Relaxed structures from a DFT study of CH2NH adsorbed on Al/Rh-terminated RhAl(110)

They can include metastable forms and reference structures, such as a clean host or a free molecule. Learned potentials proposed many of the starting structures, and made any amorphous part.

A slab (Al32CH3NRh32), relaxed in rev-vdW-DF2 with the first 32 atoms held:
69
Lattice="10.3569 0 0 -3.4523 9.7646 0 0 0 22.5" pbc="T T F"
Rh 0.863 1.221 6
Al 3.452 1.221 6
Rh 6.042 1.221 6
Al 8.631 1.221 6
Al 0 3.662 6
Rh 2.589 3.662 6
Al 5.178 3.662 6
Rh 7.768 3.662 6
Rh -0.863 6.103 6
Al 1.726 6.103 6
Rh 4.315 6.103 6
Al 6.905 6.103 6
Al -1.726 8.544 6
Rh 0.863 8.544 6
Al 3.452 8.544 6
Rh 6.042 8.544 6
Al 0 0 8.114
Rh 2.589 0 8.114
Al 5.178 0 8.114
Rh 7.768 0 8.114
Rh -0.863 2.441 8.114
Al 1.726 2.441 8.114
Rh 4.315 2.441 8.114
Al 6.905 2.441 8.114
Al -1.726 4.882 8.114
Rh 0.863 4.882 8.114
Al 3.452 4.882 8.114
Rh 6.042 4.882 8.114
Rh -2.589 7.324 8.114
Al 0 7.324 8.114
Rh 2.589 7.324 8.114
Al 5.179 7.324 8.114
Rh 0.892 1.224 10.219
Rh 6.036 1.237 10.199
Al 8.637 1.223 10.233
Rh 2.589 3.643 10.218
Al -0.007 3.668 10.246
Rh 7.758 3.666 10.188
Rh -0.875 6.107 10.181
Al 1.728 6.106 10.222
Rh 4.328 6.096 10.178
Al 6.903 6.1 10.248
Al -1.733 8.529 10.243
Rh 0.853 8.542 10.175
Al 3.459 8.543 10.241
Rh 6.05 8.545 10.184
Al 3.455 1.212 10.264
Al 5.171 3.65 10.271
Rh 9.474 2.433 12.239
Rh 0.862 4.939 12.228
Rh 2.608 7.306 12.235
Rh 4.352 9.763 12.245
Rh 4.327 2.309 12.329
Rh 6.038 4.878 12.263
Rh 7.766 7.32 12.257
Rh -0.766 9.705 12.327
Al 0.045 0.011 12.408
Al -1.717 4.878 12.418
Al 3.463 4.89 12.372
Al 5.186 7.33 12.426
Al 1.809 9.696 12.399
Al 6.892 2.43 12.453
Al 1.621 2.565 12.539
Al 0.014 7.332 12.466
N 2.835 2.163 13.955
C 2.671 0.761 14.31
H 3.116 2.783 14.723
H 1.715 0.566 14.821
H 3.503 0.369 14.913

A slab (Al32CH3NRh32), relaxed in rev-vdW-DF2 with the first 32 atoms held:
69
Lattice="10.3569 0 0 -3.4523 9.7646 0 0 0 22.5" pbc="T T F"
Rh 0.863 1.221 6
Al 3.452 1.221 6
Rh 6.042 1.221 6
Al 8.631 1.221 6
Al 0 3.662 6
Rh 2.589 3.662 6
Al 5.178 3.662 6
Rh 7.768 3.662 6
Rh -0.863 6.103 6
Al 1.726 6.103 6
Rh 4.315 6.103 6
Al 6.905 6.103 6
Al -1.726 8.544 6
Rh 0.863 8.544 6
Al 3.452 8.544 6
Rh 6.042 8.544 6
Al 0 0 8.114
Rh 2.589 0 8.114
Al 5.178 0 8.114
Rh 7.768 0 8.114
Rh -0.863 2.441 8.114
Al 1.726 2.441 8.114
Rh 4.315 2.441 8.114
Al 6.905 2.441 8.114
Al -1.726 4.882 8.114
Rh 0.863 4.882 8.114
Al 3.452 4.882 8.114
Rh 6.042 4.882 8.114
Rh -2.589 7.324 8.114
Al 0 7.324 8.114
Rh 2.589 7.324 8.114
Al 5.179 7.324 8.114
Rh 0.872 1.214 10.175
Al 3.462 1.225 10.24
Rh 6.048 1.219 10.182
Al 8.619 1.202 10.23
Rh 2.558 3.691 10.219
Al 5.182 3.66 10.242
Rh 7.774 3.671 10.202
Rh -0.829 6.069 10.23
Rh 4.313 6.101 10.19
Al 6.907 6.101 10.249
Al -1.729 8.54 10.231
Al 3.456 8.542 10.247
Rh 6.036 8.542 10.177
Rh 0.872 8.551 10.172
Al -0.013 3.651 10.252
Al 1.735 6.109 10.261
Rh 2.596 0.004 12.244
Rh 4.332 2.442 12.24
Rh 9.483 2.371 12.203
Rh -2.583 7.329 12.228
Rh 6.038 4.874 12.256
Rh 2.589 7.328 12.26
Al 0.008 7.385 12.309
Rh 4.312 9.744 12.258
Al 1.777 2.387 12.37
Rh 0.857 4.778 12.387
Al 3.472 4.88 12.443
Al 5.192 7.319 12.447
Al 6.905 9.736 12.445
Al 5.192 0.02 12.454
Al 6.908 2.427 12.453
Al 8.552 4.881 12.592
N -0.485 5.066 14.079
C 0.512 4.191 14.46
H -0.378 6.003 14.491
H 0.212 3.142 14.566
H 1.267 4.549 15.165

A slab (Al32CH3NRh32), relaxed in rev-vdW-DF2 with the first 32 atoms held:
69
Lattice="10.3569 0 0 -3.4523 9.7646 0 0 0 22.5" pbc="T T F"
Rh 0.863 1.221 6
Al 3.452 1.221 6
Rh 6.042 1.221 6
Al 8.631 1.221 6
Al 0 3.662 6
Rh 2.589 3.662 6
Al 5.178 3.662 6
Rh 7.768 3.662 6
Rh -0.863 6.103 6
Al 1.726 6.103 6
Rh 4.315 6.103 6
Al 6.905 6.103 6
Al -1.726 8.544 6
Rh 0.863 8.544 6
Al 3.452 8.544 6
Rh 6.042 8.544 6
Al 0 0 8.114
Rh 2.589 0 8.114
Al 5.178 0 8.114
Rh 7.768 0 8.114
Rh -0.863 2.441 8.114
Al 1.726 2.441 8.114
Rh 4.315 2.441 8.114
Al 6.905 2.441 8.114
Al -1.726 4.882 8.114
Rh 0.863 4.882 8.114
Al 3.452 4.882 8.114
Rh 6.042 4.882 8.114
Rh -2.589 7.324 8.114
Al 0 7.324 8.114
Rh 2.589 7.324 8.114
Al 5.179 7.324 8.114
Rh 0.89 1.208 10.207
Rh 6.044 1.225 10.18
Al 8.644 1.231 10.238
Al 0.001 3.655 10.235
Rh 2.592 3.662 10.187
Al 5.177 3.669 10.24
Rh 7.768 3.663 10.185
Rh -0.864 6.1 10.192
Rh 4.289 6.117 10.209
Al 6.888 6.093 10.232
Rh 0.854 8.536 10.206
Al 3.453 8.55 10.24
Rh 6.038 8.548 10.176
Al 3.451 1.217 10.261
Al 1.731 6.114 10.277
Al -1.723 8.544 10.253
Rh 7.81 0.023 12.229
Rh -0.853 2.448 12.249
Rh 4.339 2.455 12.246
Rh 0.857 4.841 12.246
Rh 7.706 7.307 12.214
Al 5.217 0.043 12.338
Rh 6.029 4.879 12.25
Rh 2.642 7.397 12.306
Rh -0.902 9.756 12.3
Al -0.004 0.013 12.44
Al 1.74 2.415 12.449
Al 6.928 2.46 12.444
Al 3.444 4.905 12.441
Al 8.6 4.86 12.446
Al -0.061 7.193 12.415
Al 5.176 7.316 12.455
N 0.112 8.433 13.837
C 1.575 8.478 14.066
H 1.892 9.391 14.612
H 1.949 7.63 14.665
H -0.444 8.468 14.696

A slab (Al32CH3NRh32), relaxed in rev-vdW-DF2 with the first 32 atoms held:
69
Lattice="10.3569 0 0 -3.4523 9.7646 0 0 0 22.5" pbc="T T F"
Rh 0.863 1.221 6
Al 3.452 1.221 6
Rh 6.042 1.221 6
Al 8.631 1.221 6
Al 0 3.662 6
Rh 2.589 3.662 6
Al 5.178 3.662 6
Rh 7.768 3.662 6
Rh -0.863 6.103 6
Al 1.726 6.103 6
Rh 4.315 6.103 6
Al 6.905 6.103 6
Al -1.726 8.544 6
Rh 0.863 8.544 6
Al 3.452 8.544 6
Rh 6.042 8.544 6
Al 0 0 8.114
Rh 2.589 0 8.114
Al 5.178 0 8.114
Rh 7.768 0 8.114
Rh -0.863 2.441 8.114
Al 1.726 2.441 8.114
Rh 4.315 2.441 8.114
Al 6.905 2.441 8.114
Al -1.726 4.882 8.114
Rh 0.863 4.882 8.114
Al 3.452 4.882 8.114
Rh 6.042 4.882 8.114
Rh -2.589 7.324 8.114
Al 0 7.324 8.114
Rh 2.589 7.324 8.114
Al 5.179 7.324 8.114
Rh 0.854 1.212 10.197
Al 3.441 1.226 10.248
Rh 6.023 1.234 10.179
Al 8.63 1.225 10.226
Al 0.006 3.665 10.241
Rh 2.59 3.661 10.186
Al 5.17 3.671 10.248
Rh 7.763 3.668 10.188
Rh -0.862 6.102 10.163
Al 1.725 6.096 10.241
Rh 4.32 6.114 10.197
Rh 0.856 8.546 10.188
Al 3.448 8.544 10.226
Rh 6.039 8.546 10.244
Al 6.909 6.111 10.255
Al -1.732 8.537 10.255
Rh 2.562 0.012 12.249
Rh 7.632 0.096 12.2
Rh 9.484 2.437 12.234
Rh 0.876 4.873 12.25
Rh 6.022 4.904 12.249
Rh 2.59 7.334 12.234
Rh 4.295 2.456 12.26
Rh -2.471 7.242 12.298
Al 5.114 0.015 12.431
Al 1.714 2.444 12.449
Al 6.869 2.497 12.432
Al -1.693 4.862 12.436
Al 3.445 4.893 12.449
Al 0.031 7.299 12.436
Al 5.181 7.388 12.489
Al 6.844 9.74 12.49
N 5.945 8.61 13.902
C 7.144 7.769 14.217
H 5.444 8.962 14.727
H 6.869 6.864 14.779
H -2.456 8.336 14.778

A slab (Al32CH3NRh32), relaxed in rev-vdW-DF2 with the first 32 atoms held:
69
Lattice="10.3569 0 0 -3.4523 9.7646 0 0 0 22.5" pbc="T T F"
Rh 0.863 1.221 6
Al 3.452 1.221 6
Rh 6.042 1.221 6
Al 8.631 1.221 6
Al 0 3.662 6
Rh 2.589 3.662 6
Al 5.178 3.662 6
Rh 7.768 3.662 6
Rh -0.863 6.103 6
Al 1.726 6.103 6
Rh 4.315 6.103 6
Al 6.905 6.103 6
Al -1.726 8.544 6
Rh 0.863 8.544 6
Al 3.452 8.544 6
Rh 6.042 8.544 6
Al 0 0 8.114
Rh 2.589 0 8.114
Al 5.178 0 8.114
Rh 7.768 0 8.114
Rh -0.863 2.441 8.114
Al 1.726 2.441 8.114
Rh 4.315 2.441 8.114
Al 6.905 2.441 8.114
Al -1.726 4.882 8.114
Rh 0.863 4.882 8.114
Al 3.452 4.882 8.114
Rh 6.042 4.882 8.114
Rh -2.589 7.324 8.114
Al 0 7.324 8.114
Rh 2.589 7.324 8.114
Al 5.179 7.324 8.114
Rh 0.889 1.207 10.208
Rh 6.042 1.223 10.192
Al 8.647 1.231 10.232
Al 0.001 3.655 10.24
Rh 2.587 3.662 10.188
Al 5.178 3.669 10.235
Rh 7.768 3.66 10.185
Rh -0.865 6.098 10.18
Rh 4.288 6.115 10.207
Al 6.892 6.093 10.238
Al -1.727 8.539 10.239
Rh 6.045 8.54 10.176
Rh 0.872 8.552 10.206
Al 3.448 1.21 10.277
Al 1.728 6.106 10.26
Al 3.449 8.544 10.253
Rh 7.829 0.017 12.214
Rh 4.321 2.482 12.246
Rh 0.84 4.868 12.246
Rh 6.031 4.875 12.249
Rh 7.725 7.301 12.229
Rh -0.851 2.444 12.25
Al -0.038 7.282 12.338
Rh 2.628 7.331 12.299
Rh -0.917 9.691 12.306
Al 5.239 0.129 12.417
Al 1.734 2.418 12.441
Al 6.935 2.463 12.446
Al 3.439 4.908 12.449
Al 8.607 4.863 12.444
Al 5.183 7.31 12.44
Al 0.002 0.007 12.454
N 1.614 8.653 13.837
C 0.151 8.608 14.068
H -0.165 7.697 14.617
H 2.17 8.613 14.696
H -0.224 9.459 14.662
